Relaxed surfaces of BrHfC2Nb9P7S (R3m)

Miller indices refer to the conventional cell with roughly a = 3.3 Å, c = 103.5 Å. A slab's termination, or an adsorbate's site, needn't be the most stable one. Unless it was free, the lattice is the bulk crystal's, which may come from another functional.

A (0001) slab (1 Br, 2 C, 1 Hf, 9 Nb, 7 P and 1 S atoms), relaxed in r2SCAN+D4 with the first 15 atoms held:
21
Lattice="3.3342 0 0 -1.6671 2.8875 0 0 0 46.4577" pbc="T T F"
Nb 0 0 11.781
P 0 1.925 13.525
Nb 0 0 15.125
P 0 1.925 16.801
Nb 0 0 18.45
P 0 1.925 20.111
Nb 0 0 21.768
P 0 1.925 23.425
Nb 0 0 25.085
P 0 1.925 26.735
Nb 0 0 28.408
P 0 1.925 30.002
Nb 0 0 31.76
C 1.667 0.962 32.893
Nb 0 1.925 34.038
Br 0 0 7.487
Hf 0 1.925 9.456
C 1.667 0.962 10.589
P 0 0 35.764
Nb 0 1.925 37.4
S 0 0 38.961
